Relaxed structures from a DFT study of interstitial H in amorphous In-Ga-Zn oxide (In:Ga:Zn = 3:1:1)

They can include metastable forms and reference structures, such as a clean host or a free molecule. Learned potentials proposed many of the starting structures, and made any amorphous part.

A periodic cell (Ga14HIn42O98Zn14, charge -1), relaxed in r2SCAN:
169
Lattice="12.9138 0 0 0 12.9138 0 0 0 12.9138" pbc="T T T"
In 4.945 7.409 0.001
In 4.713 10.657 0.054
O 3.741 12.512 0.176
Ga 5.1 0.844 0.391
Ga 9.439 1.441 0.438
O 11.318 1.82 0.395
O 4.054 2.469 0.426
O 8.608 9.723 0.377
O 1.115 5.946 0.641
In 1.986 2.441 0.69
O 11.599 8.337 0.71
O 11.406 4.826 0.901
Zn 2.279 9.033 0.944
In -0.001 12.728 1.002
O 8.484 6.105 1.083
O 6.435 11.756 1.1
O 6.027 5.071 1.234
Ga 2.8 5.846 1.329
O 1.043 10.799 1.256
O 6.166 8.389 1.503
O 6.098 1.513 1.744
Ga 11.822 3.155 1.676
O 3.543 7.452 1.657
O 11.309 11.236 1.658
In 12.346 6.557 1.763
Ga 12.476 9.659 1.782
O 3.788 10.152 1.92
O 1.819 0.627 1.987
O 0.704 3.173 2.113
In 7.43 10.04 2.129
O 8.967 1.075 2.164
In 5.167 3.439 2.154
O 0.944 8.305 2.178
O 3.184 4.347 2.273
Ga 7.299 0.185 2.412
In 2.736 11.781 2.492
In 7.067 6.601 2.577
O 12.082 0.656 2.785
In 4.604 8.61 3.131
O 8.358 11.621 3.071
In 10.291 12.536 3.215
O 11.055 3.298 3.329
H 8.285 3.207 3.383
O 8.271 8.475 3.36
O 11.879 9.298 3.518
In 9.592 4.701 3.642
O 10.986 6.451 3.58
O 0.794 6.034 3.666
In 0.875 0.839 3.902
In 1.88 4.102 3.905
O 5.487 6.885 3.861
Ga 1.364 7.829 3.91
O 5.995 10.02 4.002
O 6.725 0.651 4.202
O 5.353 3.315 4.156
O 7.914 5.646 4.201
In 10.183 8.354 4.15
O 1.214 11.546 4.157
O 3.887 12.467 4.241
Zn 8.243 1.937 4.494
O 2.466 2.102 4.509
O 3.083 7.996 4.462
Zn 4.484 1.61 4.617
O 10.862 11.212 4.796
Ga 12.608 10.457 4.923
O 9.868 0.935 4.968
In 5.912 11.865 5.033
Zn 6.74 4.381 5.079
In 12.215 5.622 5.228
O 0.261 3.739 5.339
O 0.57 8.699 5.338
In 7.374 9.01 5.345
In 11.329 2.452 5.364
In 4.288 6.58 5.534
O 10.421 4.544 5.663
O 2.957 4.804 5.673
In 2.555 11.527 5.846
O 0.049 1.122 5.851
O 9.256 8.354 6.003
O 8.052 3.187 6.109
O 7.643 11.054 6.163
Zn 1.477 2.424 6.267
In 9.692 11.963 6.305
O 5.089 1.802 6.498
O 5.666 5.269 6.464
O 5.835 8.091 6.462
O 0.154 11.025 6.628
O 2.793 9.716 6.723
O 0.352 6.474 6.792
O 4.72 11.689 6.779
Ga 1.579 8.308 6.892
In 4.365 3.789 7.156
Ga 9.421 4.19 7.299
Zn 1.866 5.266 7.289
O 3.03 7.085 7.272
O 2.16 12.761 7.444
O 8.416 0.419 7.496
In 7.021 2.042 7.517
O 10.917 2.745 7.526
Zn 6.776 6.659 7.546
In 4.654 9.572 7.495
O 2.727 2.479 7.645
O 10.956 0.031 7.707
In 0.106 12.902 7.77
In 3.985 0.614 7.942
O 8.231 5.457 7.923
O 10.27 10.446 7.859
Zn 9.438 8.75 7.955
Zn 12.248 9.934 8.065
In 7.162 11.779 8.268
Ga 9.885 1.368 8.417
O 0.69 8.593 8.505
O 10.824 5.12 8.563
O 6.291 10.024 8.588
O 5.817 3.3 8.726
O 5.932 0.515 8.807
O 8.688 2.776 8.821
O 0.609 4.535 8.811
O 3.309 4.812 8.756
In 12.53 6.601 8.78
Ga 11.922 3.574 8.957
Ga 3.75 6.676 9.023
O 8.042 7.943 9.02
O 10.917 7.881 9.133
O 5.605 6.511 9.24
O 0.171 1.868 9.317
O 4.127 8.674 9.365
O 12.52 11.479 9.376
In 2.051 3.016 9.557
In 9.323 6.354 9.567
Zn 6.537 4.848 9.71
In 10.364 11.642 9.656
O 8.31 11.655 9.987
O 3.492 1.387 10.104
In 6.296 8.586 10.074
O 10.346 0.865 10.186
O 2.305 6.999 10.163
In 5.566 1.947 10.351
In 2.375 9.114 10.429
Zn 9.225 3.142 10.654
O 8.23 4.923 10.749
O 11.262 3.471 10.773
O 2.157 11.295 10.763
O 12.531 6.287 10.96
Ga 0.335 11.093 11.027
O 10.572 10.044 11.072
In 12.09 1.438 11.229
In 11.597 8.234 11.341
Zn 2.67 0.118 11.41
O 5.868 3.767 11.41
O 0.502 9.289 11.427
In 1.546 5.724 11.53
O 6.086 10.241 11.523
O 2.136 3.699 11.584
O 9.999 6.834 11.605
O 6.124 0.624 11.8
O 6.675 7.33 11.775
In 7.386 11.838 11.831
Zn 11.184 5.125 11.92
Zn 4.108 4.015 12.012
O 12.115 12.19 12.022
O 1.078 1.095 12.269
O 3.518 8.984 12.305
O 8.66 2.849 12.506
O 3.635 5.794 12.514
O 9.117 12.668 12.647
In 7.497 4.612 12.71
In 8.523 7.753 12.744
In 10.271 10.956 12.854

A periodic cell (Ga14HIn42O98Zn14, charge -1), relaxed in HSE06:
169
Lattice="12.9138 0 0 0 12.9138 0 0 0 12.9138" pbc="T T T"
In 4.746 10.685 0.092
O 3.771 12.526 0.121
Ga 5.094 0.87 0.379
Ga 9.441 1.431 0.424
O 11.307 1.836 0.381
O 8.644 9.668 0.393
O 4.031 2.481 0.453
O 1.143 5.96 0.64
In 1.977 2.397 0.682
O 11.632 8.304 0.711
O 11.443 4.829 0.894
O 8.441 6.107 1.042
Zn 2.282 9.056 0.989
In 0.014 12.678 0.996
O 6.463 11.738 1.101
O 6.057 5.004 1.263
Ga 2.82 5.859 1.342
O 1.038 10.771 1.301
O 6.161 8.391 1.509
O 11.306 11.209 1.639
Ga 11.834 3.154 1.666
O 3.54 7.48 1.66
O 6.069 1.487 1.76
In 12.371 6.544 1.761
Ga 12.452 9.632 1.808
O 3.804 10.179 1.946
O 1.822 0.584 1.984
O 8.96 1.05 2.14
O 0.721 3.155 2.092
In 7.462 10.02 2.119
In 5.157 3.419 2.179
O 0.93 8.295 2.212
O 3.207 4.388 2.319
Ga 7.3 0.161 2.404
In 7.06 6.581 2.563
In 2.714 11.754 2.555
O 12.091 0.625 2.748
O 8.383 11.601 3.048
In 4.623 8.61 3.134
In 10.294 12.538 3.206
O 11.078 3.287 3.326
H 8.308 3.178 3.384
O 8.262 8.458 3.365
O 11.828 9.296 3.545
O 10.991 6.412 3.585
In 9.595 4.649 3.672
O 0.8 6.02 3.668
In 0.855 0.842 3.883
In 1.892 4.099 3.913
O 5.494 6.883 3.857
Ga 1.378 7.807 3.924
O 6.003 10.021 4.008
In 10.163 8.284 4.141
O 6.736 0.608 4.198
O 5.364 3.285 4.163
O 7.921 5.617 4.162
O 1.211 11.556 4.184
O 3.876 12.452 4.27
Zn 8.226 1.911 4.523
O 2.451 2.09 4.489
O 3.1 7.988 4.454
Zn 4.467 1.607 4.643
O 10.9 11.279 4.804
Ga 12.6 10.453 4.928
O 9.875 0.942 4.959
In 5.904 11.853 5.039
Zn 6.737 4.382 5.081
In 12.221 5.585 5.212
O 0.269 3.719 5.321
O 0.59 8.702 5.331
In 7.377 9.025 5.34
In 11.331 2.44 5.378
In 4.291 6.583 5.53
O 10.431 4.515 5.67
O 2.962 4.809 5.674
O 0.046 1.114 5.833
In 2.556 11.535 5.861
O 9.249 8.367 5.987
O 8.039 3.184 6.121
O 7.646 11.065 6.163
Zn 1.485 2.4 6.256
In 9.691 11.969 6.3
O 5.08 1.821 6.52
O 5.653 5.275 6.46
O 5.841 8.11 6.458
O 0.158 11.001 6.635
O 2.807 9.728 6.721
O 0.317 6.45 6.773
O 4.722 11.701 6.787
Ga 1.583 8.332 6.892
In 4.359 3.808 7.173
Ga 9.424 4.185 7.313
Zn 1.859 5.285 7.28
O 3.022 7.1 7.266
O 2.152 12.794 7.424
O 8.412 0.433 7.494
In 7.019 2.057 7.535
O 10.924 2.744 7.535
In 4.662 9.582 7.492
O 2.722 2.502 7.65
Zn 6.765 6.657 7.553
O 10.953 0.037 7.684
In 0.092 12.872 7.739
In 3.978 0.633 7.941
O 8.255 5.484 7.902
Zn 9.43 8.747 7.947
O 10.253 10.454 7.859
Zn 12.232 9.918 8.07
In 7.159 11.799 8.259
Ga 9.89 1.368 8.416
O 0.658 8.554 8.477
O 10.81 5.11 8.583
O 6.288 10.052 8.583
O 5.816 3.313 8.732
O 3.298 4.837 8.749
O 5.927 0.528 8.805
O 8.697 2.781 8.817
O 0.598 4.545 8.807
In 12.495 6.592 8.753
Ga 11.924 3.57 8.97
Ga 3.743 6.699 9.018
O 8.035 7.955 9.038
O 10.9 7.871 9.126
O 5.593 6.529 9.232
O 0.17 1.889 9.339
O 4.128 8.707 9.359
O 12.502 11.482 9.358
In 2.037 3.034 9.552
In 9.306 6.359 9.564
In 10.355 11.637 9.649
Zn 6.492 4.869 9.752
O 8.308 11.668 9.97
O 3.489 1.397 10.085
In 6.293 8.627 10.067
O 10.368 0.843 10.169
O 2.368 7.032 10.225
In 5.545 1.958 10.34
In 2.412 9.138 10.475
Zn 9.223 3.176 10.648
O 2.132 11.293 10.734
O 11.253 3.469 10.777
O 8.204 4.945 10.764
O 12.549 6.298 10.944
Ga 0.312 11.083 11.001
O 10.606 10.058 11.076
In 12.087 1.434 11.231
In 11.604 8.231 11.337
Zn 2.67 0.106 11.385
O 5.848 3.759 11.415
O 0.502 9.287 11.395
In 1.556 5.742 11.534
O 6.088 10.287 11.526
O 2.143 3.724 11.565
O 10.004 6.843 11.588
O 6.144 0.676 11.803
O 6.638 7.395 11.764
In 7.373 11.886 11.796
Zn 11.206 5.135 11.912
Zn 4.099 4.027 12.043
O 12.133 12.19 12.023
O 1.079 1.09 12.26
O 3.533 9.036 12.337
O 8.652 2.836 12.494
O 3.665 5.812 12.546
O 9.115 12.657 12.624
In 7.49 4.57 12.724
In 8.503 7.73 12.704
In 4.926 7.458 12.91
In 10.253 10.946 12.851

A periodic cell (Ga14HIn42O98Zn14, charge -1), relaxed in r2SCAN:
169
Lattice="12.9138 0 0 0 12.9138 0 0 0 12.9138" pbc="T T T"
In 5.069 7.202 0.108
In 4.833 10.58 0.156
O 3.716 12.401 0.2
Ga 4.989 0.797 0.447
Ga 9.422 1.383 0.377
O 11.283 1.813 0.42
O 4.038 2.457 0.372
O 8.684 9.677 0.413
O 1.081 5.97 0.63
O 11.674 8.379 0.661
In 1.963 2.516 0.769
O 11.411 4.846 0.881
O 8.519 6.128 1.022
Zn 2.427 8.943 0.99
In 12.904 12.775 0.989
O 6.482 11.694 1.144
O 5.86 5.407 1.163
O 1.068 10.871 1.217
Ga 2.765 5.823 1.304
O 6.212 8.4 1.533
O 11.325 11.255 1.642
Ga 11.702 3.19 1.728
O 3.626 7.345 1.741
Ga 12.576 9.686 1.716
In 12.319 6.591 1.759
O 7.474 3.547 1.898
O 1.837 0.661 1.995
O 5.737 1.284 2.006
H 7.924 2.685 2.008
In 5.296 3.489 2.049
O 3.809 10.116 1.994
O 8.801 1.137 2.097
O 1.047 8.331 2.148
In 7.513 10.025 2.14
O 0.59 3.132 2.208
O 3.126 4.247 2.158
Ga 7.211 0.159 2.454
In 2.733 11.778 2.46
In 7.209 6.536 2.595
O 12.041 0.675 2.8
In 4.714 8.56 3.139
O 8.364 11.654 3.108
In 10.282 12.51 3.184
O 10.75 3.366 3.305
O 8.358 8.454 3.356
O 12.018 9.284 3.447
O 0.843 6.05 3.627
O 11.003 6.56 3.603
In 9.378 4.937 3.742
In 0.871 0.915 3.868
In 1.932 4.128 3.906
Ga 1.46 7.821 3.873
O 6.038 9.998 4.014
O 5.279 3.415 4.083
O 5.888 7.041 4.099
O 1.17 11.598 4.097
In 10.256 8.557 4.184
O 6.681 0.603 4.306
O 3.846 12.394 4.322
O 3.198 7.899 4.434
O 2.496 2.125 4.524
Zn 4.528 1.661 4.596
O 10.777 10.977 4.742
Ga 12.655 10.455 4.843
O 9.984 0.814 4.957
Zn 6.705 4.235 5.053
In 5.849 11.789 5.058
Zn 8.191 1.397 5.151
In 12.22 5.666 5.163
In 11.302 2.507 5.258
O 0.243 3.76 5.255
O 0.699 8.743 5.286
In 7.33 8.876 5.324
In 4.383 6.611 5.601
O 10.409 4.613 5.655
O 2.993 4.848 5.682
O 0.038 1.172 5.828
In 2.438 11.562 5.833
O 8.041 3.155 6.014
O 9.239 8.3 5.992
O 7.657 10.997 6.156
Zn 1.465 2.466 6.256
In 9.701 11.794 6.301
O 5.749 5.24 6.447
O 5.106 1.914 6.518
O 5.809 8.101 6.583
O 0.156 11.084 6.551
O 0.351 6.48 6.744
O 2.864 9.767 6.674
Ga 1.629 8.357 6.876
O 4.891 11.784 6.938
In 4.35 3.855 7.209
O 8.339 0.535 7.273
Ga 9.517 4.244 7.313
Zn 1.862 5.308 7.274
O 3.043 7.125 7.28
O 2.164 12.794 7.447
O 10.944 2.736 7.454
In 6.982 2.205 7.64
O 2.713 2.518 7.649
Zn 6.79 6.66 7.645
In 4.674 9.646 7.565
O 10.897 12.898 7.649
In 0.079 0.054 7.746
O 8.289 5.485 7.861
Zn 9.419 8.701 7.942
O 10.293 10.387 7.86
In 3.989 0.677 7.952
Zn 12.261 9.972 8.008
In 7.063 11.873 8.154
Ga 9.874 1.369 8.317
O 0.637 8.607 8.411
O 10.834 5.089 8.569
O 6.337 10.071 8.633
O 8.733 2.822 8.744
In 12.523 6.614 8.727
O 5.768 3.404 8.848
O 0.608 4.532 8.765
O 3.276 4.87 8.772
O 5.946 0.643 8.869
Ga 11.942 3.55 8.932
Ga 3.719 6.737 9.049
O 8.014 7.915 9.023
O 10.883 7.839 9.113
O 0.164 1.86 9.287
O 5.566 6.531 9.278
O 12.513 11.519 9.321
O 4.13 8.729 9.4
In 2.033 3.032 9.564
In 9.306 6.33 9.584
In 10.35 11.664 9.629
O 8.288 11.845 9.848
Zn 6.446 4.931 9.934
O 10.371 0.899 10.097
O 3.468 1.403 10.132
In 6.292 8.638 10.102
O 2.261 7.08 10.15
In 5.522 1.99 10.457
Zn 9.246 3.16 10.591
In 2.452 9.163 10.566
O 2.16 11.33 10.741
O 11.29 3.474 10.756
O 8.219 4.922 10.801
O 12.528 6.296 10.906
O 10.532 10.048 11.015
Ga 0.336 11.131 10.967
In 12.076 1.456 11.23
In 11.606 8.247 11.278
O 0.489 9.331 11.362
Zn 2.651 0.128 11.468
O 5.852 3.797 11.54
In 1.528 5.763 11.506
O 6.129 10.312 11.516
O 2.08 3.723 11.575
O 10.032 6.84 11.587
O 6.688 7.394 11.743
In 7.391 11.922 11.726
O 6.109 0.669 11.909
Zn 11.209 5.134 11.901
Zn 4.04 4.026 12.015
O 12.117 12.21 11.985
O 1.064 1.147 12.312
O 8.653 2.714 12.344
O 3.622 8.934 12.372
O 3.553 5.816 12.464
O 9.143 12.606 12.6
In 8.53 7.75 12.688
In 10.307 10.906 12.835
In 7.572 4.494 12.86

A periodic cell (Ga14HIn42O98Zn14, charge -1), relaxed in HSE06:
169
Lattice="12.9138 0 0 0 12.9138 0 0 0 12.9138" pbc="T T T"
In 5.074 7.21 0.131
In 4.853 10.6 0.178
O 3.741 12.407 0.156
Ga 4.987 0.808 0.442
Ga 9.405 1.38 0.36
O 11.254 1.83 0.398
O 4.022 2.463 0.39
O 8.728 9.614 0.454
O 1.104 5.98 0.62
O 11.704 8.344 0.666
In 1.963 2.475 0.778
O 11.447 4.844 0.877
O 8.484 6.108 1.008
Zn 2.429 8.966 1.035
In 0.013 12.722 0.98
O 5.85 5.394 1.159
O 6.483 11.67 1.176
Ga 2.779 5.828 1.307
O 1.07 10.833 1.255
O 6.22 8.392 1.554
O 11.327 11.23 1.619
Ga 11.71 3.178 1.712
O 3.62 7.361 1.745
Ga 12.552 9.66 1.739
In 12.352 6.576 1.751
O 7.451 3.523 1.874
O 1.847 0.614 1.998
O 5.736 1.275 1.997
H 7.893 2.661 1.984
O 3.826 10.131 2.02
O 8.784 1.126 2.073
In 5.29 3.486 2.053
In 7.534 10.006 2.141
O 0.599 3.097 2.193
O 3.127 4.264 2.177
O 1.032 8.322 2.184
Ga 7.21 0.135 2.445
In 2.712 11.743 2.524
In 7.205 6.51 2.602
O 12.049 0.647 2.753
In 4.731 8.549 3.148
O 8.394 11.64 3.08
In 10.29 12.516 3.184
O 10.775 3.358 3.299
O 8.342 8.433 3.384
O 11.964 9.287 3.475
O 0.859 6.037 3.638
O 11.028 6.52 3.597
In 9.394 4.905 3.728
In 0.85 0.93 3.842
In 1.951 4.127 3.915
Ga 1.471 7.807 3.894
O 6.047 9.987 4.036
O 5.279 3.402 4.073
O 5.835 6.969 4.059
O 1.149 11.607 4.11
In 10.248 8.456 4.168
O 6.676 0.562 4.296
O 3.208 7.914 4.443
O 3.817 12.351 4.364
O 2.486 2.114 4.503
Zn 4.517 1.676 4.614
Ga 12.636 10.466 4.849
O 10.82 11.073 4.753
O 9.973 0.847 4.937
Zn 6.673 4.239 5.072
In 5.822 11.777 5.057
Zn 8.17 1.393 5.15
O 0.249 3.736 5.23
In 12.23 5.622 5.151
In 11.298 2.502 5.268
O 0.717 8.757 5.286
In 7.368 8.936 5.35
In 4.381 6.615 5.598
O 10.41 4.588 5.651
O 2.995 4.851 5.684
O 0.035 1.164 5.81
In 2.388 11.558 5.852
O 8.009 3.151 6.015
O 9.263 8.328 5.989
Zn 1.477 2.44 6.241
O 7.677 11.015 6.152
In 9.71 11.808 6.302
O 5.095 1.931 6.53
O 5.726 5.252 6.461
O 5.832 8.122 6.554
O 0.18 11.084 6.559
O 0.316 6.447 6.731
O 2.88 9.796 6.704
Ga 1.644 8.389 6.878
O 4.943 11.795 6.962
In 4.342 3.871 7.23
O 8.334 0.547 7.272
Ga 9.521 4.248 7.32
Zn 1.858 5.329 7.271
O 3.043 7.147 7.276
O 2.164 12.829 7.431
O 10.948 2.739 7.463
In 6.981 2.215 7.647
Zn 6.787 6.671 7.648
In 4.696 9.648 7.566
O 10.899 12.912 7.634
In 0.073 0.058 7.741
O 2.709 2.538 7.652
O 8.304 5.505 7.85
In 3.992 0.691 7.946
O 10.295 10.402 7.863
Zn 9.432 8.707 7.954
Zn 12.264 9.979 8.01
In 7.05 11.887 8.133
Ga 9.874 1.371 8.318
O 0.602 8.574 8.375
O 10.822 5.086 8.582
O 6.353 10.078 8.631
O 8.736 2.828 8.738
In 12.495 6.608 8.704
O 5.766 3.408 8.846
O 0.597 4.53 8.763
O 3.266 4.898 8.763
O 5.944 0.659 8.868
Ga 11.939 3.549 8.941
Ga 3.72 6.761 9.046
O 8.014 7.923 9.036
O 10.872 7.828 9.122
O 0.163 1.86 9.299
O 5.562 6.548 9.274
O 12.507 11.531 9.31
O 4.14 8.759 9.403
In 2.018 3.041 9.556
In 9.295 6.336 9.585
In 10.348 11.663 9.623
O 8.29 11.86 9.813
Zn 6.425 4.941 9.941
O 10.386 0.882 10.086
O 3.466 1.413 10.114
In 6.297 8.664 10.108
O 2.306 7.112 10.189
In 5.503 1.999 10.446
Zn 9.242 3.189 10.587
In 2.49 9.182 10.614
O 2.145 11.324 10.731
O 11.286 3.469 10.755
O 8.202 4.942 10.806
O 12.546 6.306 10.891
Ga 0.323 11.12 10.95
O 10.563 10.068 11.025
In 12.071 1.451 11.237
In 11.612 8.245 11.28
O 0.491 9.325 11.329
Zn 2.657 0.12 11.451
O 2.084 3.746 11.546
O 5.833 3.791 11.532
In 1.542 5.78 11.502
O 6.146 10.342 11.53
O 10.038 6.847 11.582
In 7.375 11.968 11.664
O 6.669 7.439 11.754
O 6.109 0.697 11.902
Zn 11.235 5.141 11.896
Zn 4.027 4.035 12.033
O 12.136 12.214 11.985
O 1.064 1.147 12.317
O 8.63 2.706 12.324
O 3.639 8.965 12.406
O 3.565 5.83 12.476
O 9.119 12.596 12.58
In 8.524 7.718 12.681
In 10.275 10.905 12.838
In 7.55 4.473 12.856
